Relaxed surfaces of K4IrAgSn9 (Fmm2)

Miller indices refer to the conventional cell with roughly a = 15.3 Å, b = 15.4 Å, c = 8.8 Å. A slab's termination, or an adsorbate's site, needn't be the most stable one. Unless it was free, the lattice is the bulk crystal's, which may come from another functional.

A (010) slab (2 Ag, 2 Ir, 8 K and 18 Sn atoms), relaxed in r2SCAN+rVV10:
30
Lattice="8.8046 0 0 -4.4237 7.6127 0 0 0 27.9597" pbc="T T F"
Sn 1.38 2.397 7.805
K 6.565 1.29 7.894
K -2.183 6.324 7.894
Sn 4.004 3.83 8.02
Sn 1.3 5.386 8.02
Sn 3.472 1.438 10.051
Sn -0.502 3.725 10.051
Ir 2.191 3.807 10.069
Sn 3.514 6.106 10.105
Ag 0.525 0.913 10.174
Sn 4.131 3.718 11.954
Sn 1.139 5.439 11.954
Sn 1.427 2.48 12.415
K 6.753 1.179 12.49
K -2.374 6.431 12.49
K 4.24 2.625 15.47
K 0.139 4.985 15.47
Sn 3.618 6.286 15.545
Sn 7.754 1.633 16.006
Sn -2.484 7.524 16.006
Ag 2.716 4.719 17.786
Ir 0 0 17.89
Sn 1.324 2.3 17.855
Sn 5.663 5.244 17.909
Sn 1.689 7.531 17.909
Sn 1.813 0.023 19.94
Sn -0.891 1.579 19.94
K 4.431 2.518 20.066
K -0.049 5.096 20.066
Sn 3.57 6.204 20.155

A (111) slab (2 Ag, 2 Ir, 8 K and 18 Sn atoms), relaxed in r2SCAN+rVV10 with the first 9 atoms held:
30
Lattice="8.8046 0 0 2.1905 8.63 0 0 0 29.1252" pbc="T T F"
K 4.531 3.713 12.46
Sn 10.095 5.897 13.291
Sn 8.024 8.435 13.388
Ag 7.149 5.683 13.728
K 4.531 7.89 14.513
K 8.698 2.655 14.612
Sn 3.425 2.58 15.678
Sn 5.748 4.609 15.913
K 8.698 6.832 16.665
K 4.459 6.038 8.143
Sn 7.96 6.025 8.773
Sn 10.224 8.036 9.089
K 1.974 1.624 9.881
Sn 1.87 5.204 10.339
Sn 5.674 0.789 10.455
Sn 6.15 6.965 11.213
Ir 8.841 6.985 11.165
Sn 7.984 4.332 11.317
Sn 8.529 0.024 12.103
Sn 3.356 5.945 17.298
Sn 6.511 2.019 17.392
Sn 1.648 3.472 17.963
Ir 4.385 3.561 18.011
Sn 3.796 0.817 18.111
Sn 6.228 5.369 18.852
K 0.324 0.166 19.406
Sn 5.673 2.592 20.239
Sn 3.546 5.08 20.193
Ag 2.847 2.337 20.258
K 8.796 4.349 21.11

A (001) slab (3 Ag, 3 Ir, 12 K and 27 Sn atoms), relaxed in r2SCAN+rVV10 with the first 19 atoms held:
45
Lattice="10.8731 0 0 0.1613 10.8719 0 0 0 30.3181" pbc="T T F"
Sn 1.652 1.628 12.002
Sn 9.382 9.244 12.002
Sn 5.517 5.436 12.172
Ag 0 0 13.755
Sn 5.32 2.894 13.924
Sn 2.972 5.276 13.924
Sn 8.062 5.595 13.924
Sn 5.714 7.978 13.924
K 7.528 0.079 14.827
K 10.844 3.346 14.827
Ir 5.517 5.436 14.837
K 0.191 7.526 14.827
K 3.506 10.793 14.827
Sn 7.139 3.79 16.255
Sn 3.896 7.082 16.255
Sn 3.865 3.808 16.393
Sn 7.17 7.064 16.393
Sn 0 0 16.563
Ag 5.517 5.436 18.147
Sn 0 0 7.686
Sn 2.502 0.115 9.479
Sn 0.153 2.5 9.479
Sn 10.882 8.372 9.479
Sn 8.533 10.756 9.479
K 5.508 2.037 10.417
K 8.916 5.394 10.417
K 2.119 5.477 10.417
K 5.526 8.835 10.417
Ir 0 0 10.476
Sn 9.252 1.645 11.884
Sn 1.782 9.227 11.884
Sn 2.525 0.104 18.329
Sn 0.141 2.524 18.329
Sn 10.893 8.348 18.329
Sn 8.509 10.768 18.329
Ir 0 0 19.26
K 5.517 2.096 19.354
K 8.857 5.387 19.354
K 2.178 5.485 19.354
K 5.517 8.776 19.354
Sn 9.226 1.672 20.692
Sn 1.809 9.2 20.692
Sn 1.683 1.658 20.791
Sn 9.351 9.214 20.791
Ag 0 0 22.297

A (113) slab (4 Ag, 4 Ir, 16 K and 36 Sn atoms), relaxed in r2SCAN+rVV10 with the first 30 atoms held:
60
Lattice="10.8731 0 0 5.1946 16.8888 0 0 0 29.8105" pbc="T T F"
Sn 1.622 2.36 12.151
Sn 9.221 2.307 12.28
Sn 13.257 11.721 12.257
Sn 8.167 12.029 12.34
K 5.385 9.622 12.628
Sn 10.514 14.33 12.96
Ir 10.712 11.638 13.18
Sn 5.356 5.94 13.434
Ag 10.873 0.279 13.549
K 5.165 13.658 13.715
Sn 9.09 9.679 14.122
Sn 12.364 9.661 14.26
Sn 5.553 3.029 14.465
K 3.345 0.076 14.605
K 12.723 16.813 14.564
Sn 12.333 12.858 14.978
Sn 7.901 5.33 15.084
Sn 9.059 12.805 15.107
Sn 2.811 5.638 15.167
K 10.902 3.231 15.455
Sn 5.159 7.939 15.787
Ir 5.356 5.247 16.007
Sn 5.195 16.438 16.261
Ag 10.712 10.777 16.376
K 10.682 7.268 16.542
Sn 3.734 3.289 16.949
Sn 7.008 3.27 17.087
Sn 5.392 13.527 17.292
K 7.367 10.422 17.391
K 14.057 10.574 17.432
Sn 10.62 1.751 7.698
Sn 5.238 15.801 8.837
Sn 2.357 1.408 9.281
K 10.381 15.765 9.392
Sn 8.254 1.218 9.55
Sn 10.807 3.779 9.991
Ir 10.802 1.144 10.426
Sn 10.715 12.324 10.564
K 5.3 2.837 10.856
Sn 14.462 15.994 11.435
Sn 6.883 16.149 11.384
K 1.985 6.233 11.645
K 8.741 6.227 11.647
Sn 10.82 9.445 11.583
Sn 7.016 6.511 17.793
Sn 3.667 6.473 17.934
Sn 7.708 15.769 17.939
Sn 13.567 15.98 17.987
K 10.721 13.568 18.403
Sn 10.766 1.443 18.66
Ag 5.367 4.506 18.946
Ir 5.2 15.673 18.902
K 5.355 0.713 19.262
Sn 14.437 13.661 19.806
Sn 6.87 13.655 19.95
K 2.327 3.541 20.241
K 8.402 3.545 20.338
Sn 6.857 16.839 20.737
Sn 14.377 16.832 20.802
Ag 5.164 14.842 21.838

A (121) slab (4 Ag, 4 Ir, 16 K and 36 Sn atoms), relaxed in r2SCAN+rVV10 with the first 30 atoms held:
60
Lattice="8.8046 0 0 -0.0427 21.7202 0 0 0 29.6974" pbc="T T F"
K 6.465 13.884 12.221
Sn 8.024 2.918 12.339
Ag 4.916 17.036 12.335
K 4.274 9.012 12.769
Sn 5.791 19.755 12.877
Ir -0.004 5.518 13.003
Sn 6.09 5.465 13.058
K 4.531 2.037 13.226
Sn 7.806 8.031 13.193
Sn 1.192 13.477 13.209
K 2.298 18.884 13.774
Sn 3.515 15.329 14.07
Sn 1.901 6.861 14.383
Sn 4.091 12.307 14.399
Sn 1.291 3.849 14.702
K 8.698 0.356 14.936
Ag 7.149 3.507 15.049
Sn 1.41 11.11 15.054
K 6.465 17.203 15.484
Sn 8.024 6.227 15.591
Ir 2.186 13.71 15.718
Sn 8.281 13.657 15.773
K 6.721 10.229 15.94
Sn 1.192 16.223 15.908
Sn 3.382 21.669 15.924
K 4.531 5.356 16.488
Sn 5.748 1.801 16.785
Sn 4.091 15.053 17.098
Sn 6.282 20.499 17.114
Sn 3.481 12.041 17.416
Sn 5.299 18.823 7.836
Sn 7.582 20.567 8.743
Sn 8.253 17.64 8.88
Sn 5.64 16.329 9.541
K 1.641 0.938 9.789
K 2.053 15.573 10.251
Sn 5.158 21.31 10.328
Sn 3.59 18.79 10.362
Sn 7.801 5.308 10.462
Ir 6.32 18.805 10.462
Sn 1.324 7.169 11.308
Sn 8.486 20.034 11.597
Sn 1.915 4.159 11.669
Sn 7.842 17.139 11.948
K 1.411 8.485 17.512
Sn 3.611 19.233 17.628
Ag 0.601 11.743 17.678
K 0.091 3.508 18.072
Sn 1.403 14.387 18.307
Sn 1.728 0.214 18.45
Ir 4.413 0.101 18.462
K 0.068 18.451 18.566
Sn 3.591 2.688 18.812
K 6.628 13.134 18.938
Sn 6.327 1.503 19.797
Sn 5.671 20.133 20.121
K 3.701 16.723 20.214
Ag 2.763 19.943 20.176
Sn 3.698 0.721 21.107
K 0.015 21.59 21.657

A (131) slab (3 Ag, 3 Ir, 12 K and 27 Sn atoms), relaxed in r2SCAN+rVV10 with the first 22 atoms held:
45
Lattice="8.8046 0 0 -2.2332 13.7979 0 0 0 29.9969" pbc="T T F"
Sn 6.282 11.686 11.903
Sn 7.806 4.606 12.053
Sn 1.901 3.225 12.99
Sn 3.6 10.827 12.963
Sn 1.325 6.253 13.262
Sn 8.024 1.923 13.396
K 0.107 9.797 13.67
K 4.531 0.884 14.092
Ir -0.004 4.341 14.559
Sn 6.09 4.278 14.602
K 4.274 7.812 15.016
Sn -0.999 6.767 15.239
K 6.465 12.697 15.438
Sn 1.291 2.37 15.896
Ag 7.149 1.967 16.169
Sn 1.901 5.386 16.176
Sn 1.192 12.104 16.327
Sn 8.024 4.527 17.236
Sn 4.091 10.723 17.263
Sn 3.515 13.751 17.535
Sn 1.41 9.42 17.669
K 4.531 3.497 17.944
Sn 3.174 11.095 7.909
Sn 6.203 9.566 8.708
Sn 5.609 12.508 8.997
Sn 3.539 8.282 9.065
K -0.006 7.359 9.684
K 2.029 0.148 10.282
Ir 4.299 10.55 10.407
Sn 1.574 10.572 10.42
Sn 3.315 13.058 10.873
K 4.392 5.222 11.117
Sn 5.737 8.634 11.631
Ag 2.808 8.254 11.858
K 6.704 8.46 18.312
Ir 2.2 11.824 18.866
Sn -0.479 11.889 18.892
K 0.09 1.33 19.171
K 1.442 6.434 19.618
Sn 3.597 0.505 19.689
Sn 3.484 9.857 20.187
Ag 0.559 9.607 20.318
Sn 4.088 12.973 20.477
Sn 1.471 11.958 21.578
K 6.61 10.923 21.974

A (113) slab (4 Ag, 4 Ir, 16 K and 36 Sn atoms), relaxed in r2SCAN+rVV10 with the first 25 atoms held:
60
Lattice="10.8731 0 0 5.1946 16.8888 0 0 0 28.5408" pbc="T T F"
Sn 1.622 2.36 12.151
Sn 9.221 2.307 12.28
Sn 13.257 11.721 12.257
Sn 8.167 12.029 12.34
K 5.385 9.622 12.628
Sn 10.514 14.33 12.96
Ir 10.712 11.638 13.18
Sn 5.356 5.94 13.434
Ag 10.873 0.279 13.549
K 5.165 13.658 13.715
Sn 9.09 9.679 14.122
Sn 12.364 9.661 14.26
Sn 5.553 3.029 14.465
K 3.345 0.076 14.605
K 12.723 16.813 14.564
Sn 12.333 12.858 14.978
Sn 7.901 5.33 15.084
Sn 9.059 12.805 15.107
Sn 2.811 5.638 15.167
K 10.902 3.231 15.455
Sn 5.159 7.939 15.787
Ir 5.356 5.247 16.007
Sn 5.195 16.438 16.261
Ag 10.712 10.777 16.376
K 10.682 7.268 16.542
Sn 10.63 1.342 8.001
Sn 5.273 15.453 9.049
Sn 2.363 1.291 9.415
K 10.457 15.708 9.498
Sn 8.215 1.17 9.706
Sn 10.796 3.579 9.973
Ag 5.356 6.918 10.155
K 5.307 3.464 10.634
Sn 10.712 12.316 10.566
Ir 10.806 0.87 10.706
K 2.217 6.511 11.437
K 8.497 6.506 11.442
Sn 14.31 15.79 11.407
Sn 7.001 15.966 11.427
Sn 10.822 9.449 11.588
Sn 3.696 3.256 16.858
Sn 7.048 3.213 17.032
Sn 5.385 13.485 17.222
K 7.402 10.501 17.515
K 14.04 10.623 17.523
Sn 7.008 6.461 17.809
Sn 7.735 15.487 17.773
Sn 3.687 6.42 17.947
Sn 13.535 16.336 18.06
K 10.863 13.65 18.395
Sn 10.699 1.5 18.605
Ir 5.208 15.692 18.787
Ag 5.359 4.384 18.887
K 5.149 0.681 19.166
Sn 14.405 13.802 19.705
Sn 6.686 13.693 20.003
K 2.266 3.513 20.207
K 8.271 3.278 20.425
Sn 6.918 16.784 20.534
Sn 14.659 16.687 20.908

A (120) slab (3 Ag, 3 Ir, 12 K and 27 Sn atoms), relaxed in r2SCAN+rVV10 with the first 19 atoms held:
45
Lattice="8.7833 0 0 -4.3916 17.1152 0 0 0 28.7929" pbc="T T F"
Sn 3.488 11.248 11.903
Sn 5.957 4.35 12.328
Sn -2.826 12.56 13.012
Sn 5.819 1.24 13.351
Sn 3.488 5.663 13.437
K -0.001 6.497 13.409
Sn 3.488 14.231 13.416
K -0.001 14.701 14.106
Sn 1.736 3.3 14.396
Ir 4.401 3.3 14.396
Ag 7.71 3.3 14.396
K 4.391 9.015 14.687
K -0.001 0.103 15.384
Sn 3.488 0.938 15.356
Sn 5.819 5.361 15.442
Sn -0.904 9.485 15.377
Sn 1.566 11.155 15.781
Sn 5.957 2.25 16.465
Sn -0.904 12.468 16.89
K -0.032 12.492 7.837
Sn 3.497 12.873 8.459
Sn -2.809 14.577 8.865
Sn 3.483 15.889 9.76
Sn 5.824 11.516 9.942
K 0.01 16.92 10.144
Sn 1.752 13.64 10.931
Ir 4.409 13.605 10.941
Ag -1.061 13.673 10.987
K -0.01 1.976 11.257
Sn 3.474 2.781 11.894
Sn -3.01 15.686 11.943
K 0.033 10.619 12.182
K 4.425 13.096 16.611
Sn 1.382 8.03 16.85
Sn 3.474 3.819 16.899
K -0.01 4.624 17.536
Ag 3.33 10.042 17.806
Ir 0.018 10.11 17.852
Sn 6.144 10.075 17.862
K 4.401 6.796 18.648
Sn 1.433 12.199 18.851
Sn -0.909 7.826 19.033
Sn 1.582 9.139 19.928
Sn -0.895 10.843 20.334
K 4.36 11.224 20.955
